Relaxed surfaces of TiMoCo2Si2 (I-42d)

Miller indices refer to the conventional cell with roughly a = 5.5 Å, c = 10.9 Å. A slab's termination, or an adsorbate's site, needn't be the most stable one. Unless it was free, the lattice is the bulk crystal's, which may come from another functional.

A (112) slab (16 Co, 8 Mo, 16 Si and 8 Ti atoms), relaxed in r2SCAN+rVV10 with the first 24 atoms held:
48
Lattice="6.7268 0 0 0 7.7646 0 0 0 25.8094" pbc="T T F"
Si 0.02 0 10.546
Si 3.384 1.941 10.546
Si 6.711 3.882 10.52
Si 3.348 5.823 10.52
Co 1.144 1.976 11.298
Co 4.507 7.73 11.298
Co 4.467 3.917 11.354
Co 1.104 5.789 11.354
Ti 2.245 0 12.118
Ti 5.609 1.941 12.118
Mo 2.245 3.882 12.118
Mo 5.609 5.823 12.118
Si 4.47 0 13.691
Si 1.107 1.941 13.691
Si 4.507 3.882 13.716
Si 1.143 5.823 13.716
Co 2.227 0.035 14.525
Co 5.59 1.907 14.525
Co 2.267 3.848 14.468
Co 5.63 5.858 14.468
Mo 0.005 0 15.289
Mo 3.368 1.941 15.289
Ti 0.005 3.882 15.289
Ti 3.368 5.823 15.289
Si 5.59 1.954 7.602
Si 2.266 3.895 7.598
Si 5.629 5.811 7.598
Si 2.227 7.752 7.602
Co 6.722 0.026 8.193
Co 3.358 1.915 8.193
Co 0.013 3.862 8.161
Co 3.376 5.843 8.161
Mo 1.128 1.951 8.911
Ti 4.483 3.891 8.932
Ti 1.12 5.814 8.932
Mo 4.491 7.754 8.911
Si 2.272 0.003 16.921
Si 5.635 1.939 16.921
Si 2.235 3.882 16.897
Si 5.598 5.824 16.897
Co 3.398 1.98 17.636
Co 0.034 7.726 17.636
Co 6.717 3.919 17.69
Co 3.353 5.787 17.69
Ti 4.504 -0.001 18.42
Ti 1.141 1.942 18.42
Mo 4.49 3.884 18.394
Mo 1.127 5.822 18.394

A (110) slab (12 Co, 6 Mo, 12 Si and 6 Ti atoms), relaxed in r2SCAN+rVV10:
36
Lattice="6.7268 0 0 -2.2455 6.3409 0 0 0 24.4751" pbc="T T F"
Ti 3.385 0.019 7.38
Si 1.155 1.569 7.357
Mo -1.064 3.109 7.426
Co 3.387 2.371 7.518
Si 3.484 4.651 7.502
Co -1.136 5.539 7.463
Ti 0.003 0.031 9.302
Si 4.475 1.572 9.327
Co -0.033 2.439 9.297
Mo 2.198 3.172 9.325
Si -0.034 4.795 9.31
Co 2.198 5.535 9.321
Co 3.328 2.357 11.236
Mo 3.347 0.009 11.262
Si 1.085 1.609 11.278
Ti 5.584 3.189 11.277
Si 3.361 4.758 11.257
Co -1.116 5.59 11.304
Mo 6.71 0.009 13.213
Si 4.449 1.609 13.197
Co -0.036 2.357 13.239
Ti 2.221 3.189 13.198
Si -0.002 4.758 13.218
Co 2.247 5.59 13.171
Si 1.111 1.572 15.148
Mo 5.561 3.172 15.15
Ti 3.367 0.031 15.173
Co 3.331 2.439 15.178
Si 3.329 4.795 15.165
Co -1.166 5.535 15.154
Co 0.024 2.371 16.958
Mo 2.299 3.109 17.049
Si 0.12 4.651 16.973
Co 2.228 5.539 17.012
Ti 0.021 0.019 17.096
Si 4.519 1.569 17.118

A (001) slab (8 Co, 4 Mo, 8 Si and 4 Ti atoms), relaxed in r2SCAN+rVV10:
24
Lattice="5.4904 0 0 0 5.4904 0 0 0 25.6867" pbc="T T F"
Co 1.502 1.272 7.506
Si 0.023 0.057 8.696
Si 2.695 2.731 8.737
Ti 5.412 2.828 8.72
Mo 2.848 5.392 8.745
Co 4.133 1.356 10.109
Co 1.35 4.158 10.109
Si 5.489 2.756 11.439
Si 2.744 0.01 11.475
Mo 5.486 0.005 11.48
Ti 2.752 2.759 11.48
Co 1.327 1.384 12.841
Co 4.163 4.129 12.846
Si 0.001 0.011 14.248
Ti 2.739 0.014 14.207
Mo 0.004 2.75 14.207
Si 2.746 2.755 14.212
Co 4.14 1.412 15.578
Co 1.358 4.101 15.578
Mo 2.643 2.647 16.941
Si 2.795 5.476 16.95
Ti 0.079 0.083 16.967
Si 5.467 2.802 16.99
Co 3.989 4.017 18.181

A (101) slab (24 Co, 12 Mo, 24 Si and 12 Ti atoms), relaxed in r2SCAN+rVV10:
72
Lattice="5.4904 0 0 0 12.2822 0 0 0 29.4339" pbc="T T F"
Co 4.124 10.503 7.508
Si 5.464 2.464 8.037
Ti 0.103 8.635 7.999
Si 2.907 8.621 8.008
Ti 2.595 2.644 8.086
Co 1.373 0.617 8.659
Co 4.177 6.765 8.663
Mo 0.106 4.832 9.141
Si 2.802 4.973 9.2
Mo 2.739 11.049 9.217
Si 0.027 11.069 9.188
Co 4.099 3.079 9.825
Co 1.403 9.204 9.8
Si 2.726 1.249 10.414
Mo 5.468 1.225 10.424
Si 0.002 7.369 10.403
Mo 2.742 7.37 10.413
Co 1.356 5.546 10.982
Co 4.102 11.705 11.004
Si 5.465 3.712 11.64
Ti 2.714 3.679 11.661
Si 2.738 9.849 11.665
Ti 5.474 9.825 11.651
Co 1.307 1.848 12.258
Co 4.069 7.983 12.256
Ti 2.727 0.01 12.876
Si 2.736 6.125 12.865
Ti 5.483 6.148 12.868
Si 5.476 12.265 12.875
Co 4.107 4.278 13.528
Co 1.361 10.418 13.535
Si 2.732 2.439 14.101
Mo 5.477 2.462 14.102
Mo 2.736 8.599 14.1
Si 5.481 8.58 14.094
Co 4.153 0.62 14.721
Co 1.408 6.756 14.713
Mo 2.732 4.914 15.332
Si 5.477 4.938 15.333
Si 2.736 11.079 15.34
Mo 5.481 11.059 15.334
Co 1.362 3.098 15.906
Co 4.106 9.24 15.899
Ti 2.738 1.229 16.566
Si 5.481 1.251 16.569
Si 2.731 7.394 16.559
Ti 5.472 7.366 16.558
Co 4.052 5.528 17.176
Co 1.324 11.675 17.178
Si 2.72 3.664 17.794
Ti 5.459 3.697 17.773
Ti 2.729 9.833 17.783
Si 5.483 9.81 17.769
Co 1.357 7.953 18.43
Co 4.101 1.83 18.452
Si 2.747 0.007 19.031
Mo 5.487 0.006 19.02
Si 5.471 6.127 19.02
Mo 2.723 6.151 19.01
Co 1.354 4.297 19.609
Co 4.148 10.455 19.634
Si 0.057 2.403 20.234
Si 2.772 8.59 20.246
Mo 5.484 8.61 20.217
Mo 2.852 2.544 20.293
Co 1.432 0.611 20.771
Co 4.118 6.759 20.775
Ti 5.34 4.732 21.348
Si 2.719 4.913 21.397
Si 0.162 11.037 21.426
Ti 2.848 11.024 21.434
Co 1.379 9.156 21.926

A (100) slab (16 Co, 8 Mo, 16 Si and 8 Ti atoms), relaxed in r2SCAN+rVV10:
48
Lattice="5.4904 0 0 0 10.9867 0 0 0 25.6808" pbc="T T F"
Co 4.096 9.734 7.482
Co 1.31 1.349 7.552
Si 2.692 2.739 8.705
Mo 5.36 2.836 8.739
Si 0.015 5.473 8.745
Ti 2.78 5.461 8.701
Ti 0.077 8.19 8.695
Si 2.814 8.235 8.696
Si 5.486 10.975 8.723
Mo 2.732 10.978 8.782
Co 4.114 1.399 10.073
Co 1.364 4.134 10.112
Co 4.117 6.85 10.127
Co 1.395 9.572 10.1
Si 5.489 8.246 11.448
Si 2.733 0.017 11.466
Si 0.005 2.734 11.453
Ti 2.741 2.755 11.483
Mo 0.008 5.488 11.487
Si 2.757 5.471 11.453
Mo 2.754 8.227 11.467
Ti 5.477 10.983 11.466
Co 4.17 4.118 12.842
Co 1.385 6.863 12.787
Co 4.066 9.611 12.839
Co 1.36 1.37 12.894
Mo 5.482 2.734 14.214
Si 2.747 2.753 14.233
Si 0.012 5.51 14.215
Ti 2.759 5.489 14.215
Ti 0.004 8.248 14.197
Si 2.74 8.228 14.228
Mo 2.738 10.981 14.194
Si 5.478 10.965 14.228
Co 4.119 1.356 15.554
Co 1.35 4.079 15.581
Co 4.121 6.892 15.608
Co 1.382 9.627 15.569
Mo 0.013 5.485 16.899
Mo 2.876 8.33 16.942
Si 2.73 10.966 16.936
Ti 2.668 2.696 16.986
Si 5.421 2.742 16.985
Si 2.75 5.481 16.958
Si 0.053 8.233 16.976
Ti 5.455 10.954 16.98
Co 1.435 6.843 18.128
Co 4.139 4.241 18.199

A (111) slab (24 Co, 12 Mo, 24 Si and 12 Ti atoms), relaxed in r2SCAN+rVV10 with the first 28 atoms held:
72
Lattice="7.7646 0 0 -3.8823 11.6525 0 0 0 25.6889" pbc="T T F"
Si 1.941 4.512 11.01
Si 5.823 4.554 11.025
Ti 0 10.359 11.018
Mo 3.882 10.359 11.018
Co 0.035 5.839 11.443
Co 3.848 5.816 11.508
Si 0 1.317 11.94
Si 3.882 1.275 11.926
Ti -1.941 7.123 11.933
Mo 1.941 7.123 11.933
Co 1.976 2.58 12.423
Co 5.789 2.603 12.358
Ti 0 3.886 12.848
Mo 3.882 3.886 12.848
Si -1.941 9.691 12.841
Si 1.941 9.733 12.855
Co -0.035 10.996 13.338
Co 3.917 11.019 13.273
Mo 1.941 0.65 13.763
Ti 5.823 0.65 13.763
Si 0 6.455 13.756
Si 3.882 6.497 13.771
Co 1.907 7.782 14.188
Co -1.907 7.759 14.253
Si 5.823 3.218 14.671
Si 1.941 3.26 14.686
Mo 0 9.066 14.678
Ti 3.882 9.066 14.678
Si -1.933 6.006 7.582
Si 1.931 6.029 7.6
Co 3.895 7.181 7.917
Co -0.022 7.214 7.977
Ti 1.909 8.541 8.292
Mo -1.934 8.542 8.36
Si 0.016 2.675 8.509
Si 3.87 2.725 8.513
Co 1.919 3.929 8.739
Co 5.851 3.929 8.768
Mo 0.008 5.216 9.142
Ti 3.878 5.242 9.154
Si -1.932 11.046 9.196
Si 1.939 11.077 9.341
Co 3.916 0.651 9.616
Co -0.028 0.639 9.666
Ti 1.952 1.907 10.076
Mo 5.82 1.953 10.057
Si 0.01 7.806 10.135
Si 3.866 7.773 10.103
Co -1.975 9.06 10.546
Co 1.972 9.062 10.581
Co -0.031 4.488 15.141
Co 3.915 4.516 15.148
Si 0.001 0.022 15.628
Si 3.881 0.062 15.632
Mo -1.906 5.81 15.573
Ti 1.902 5.827 15.59
Co 1.909 1.325 16.015
Co 5.852 1.301 16.087
Ti 3.868 2.614 16.533
Mo 0.001 2.654 16.488
Si 1.941 8.422 16.523
Si -1.931 8.472 16.529
Co 0.044 9.751 16.906
Co 3.85 9.714 16.986
Si 3.888 5.397 17.35
Ti -1.938 11.031 17.371
Mo 1.944 11.006 17.352
Si -0.002 5.179 17.451
Co -1.937 6.554 17.738
Co 1.94 6.528 17.79
Ti -0.001 7.742 18.26
Mo 3.895 7.797 18.268

A (102) slab (24 Co, 12 Mo, 24 Si and 12 Ti atoms), relaxed in r2SCAN+rVV10:
72
Lattice="5.4904 0 0 0 15.5334 0 0 0 24.4777" pbc="T T F"
Si 2.718 3.912 7.328
Si 2.724 7.762 7.331
Mo 0.04 3.902 7.442
Mo 0.04 7.775 7.443
Ti 0.091 11.634 7.356
Ti 0.084 15.523 7.362
Si 2.943 0.011 7.512
Co 4.124 1.978 7.464
Co 4.134 5.841 7.464
Co 4.132 9.669 7.519
Si 2.954 11.621 7.514
Co 4.124 13.577 7.505
Si 5.468 1.915 9.293
Ti 2.729 1.977 9.291
Co 1.265 3.895 9.325
Ti 2.729 5.829 9.284
Si 5.448 5.849 9.33
Co 1.312 7.798 9.303
Mo 2.711 9.681 9.334
Si 5.463 9.735 9.344
Co 1.388 11.637 9.299
Mo 2.712 13.589 9.327
Si 5.483 13.569 9.301
Co 1.34 15.506 9.322
Co 4.103 13.629 11.233
Si 2.725 0.025 11.27
Mo 5.472 0.001 11.256
Co 4.146 1.947 11.261
Si 2.715 3.877 11.25
Mo 5.463 3.886 11.272
Co 4.093 5.792 11.3
Si 2.719 7.745 11.262
Ti 5.461 7.77 11.283
Co 4.052 9.707 11.28
Si 2.726 11.662 11.285
Ti 5.47 11.652 11.276
Co 1.307 0.007 13.197
Ti 2.715 1.943 13.194
Si 5.464 1.968 13.216
Co 1.348 3.921 13.178
Mo 2.718 5.828 13.206
Si 5.461 5.836 13.227
Co 1.401 7.766 13.217
Mo 2.726 9.712 13.221
Si 5.47 9.689 13.208
Co 1.358 11.618 13.245
Ti 2.725 13.595 13.202
Si 5.471 13.585 13.193
Mo 5.456 0.033 15.144
Si 2.702 3.865 15.147
Si 2.718 15.512 15.133
Co 4.057 1.916 15.174
Ti 5.474 3.884 15.193
Co 4.01 5.819 15.153
Ti 5.475 7.737 15.186
Si 2.723 7.798 15.185
Co 4.086 9.741 15.156
Si 2.738 11.678 15.177
Mo 5.458 11.658 15.151
Co 4.133 13.61 15.178
Co 1.386 0.045 16.959
Mo 2.785 1.938 17.035
Co 1.389 3.872 17.014
Mo 2.785 5.811 17.035
Co 1.379 7.736 17.014
Si 0.197 9.703 16.965
Co 1.379 11.67 16.973
Si 0.209 13.626 16.964
Si 5.469 1.952 17.146
Ti 2.829 9.724 17.115
Ti 2.836 13.613 17.122
Si 5.463 5.802 17.15
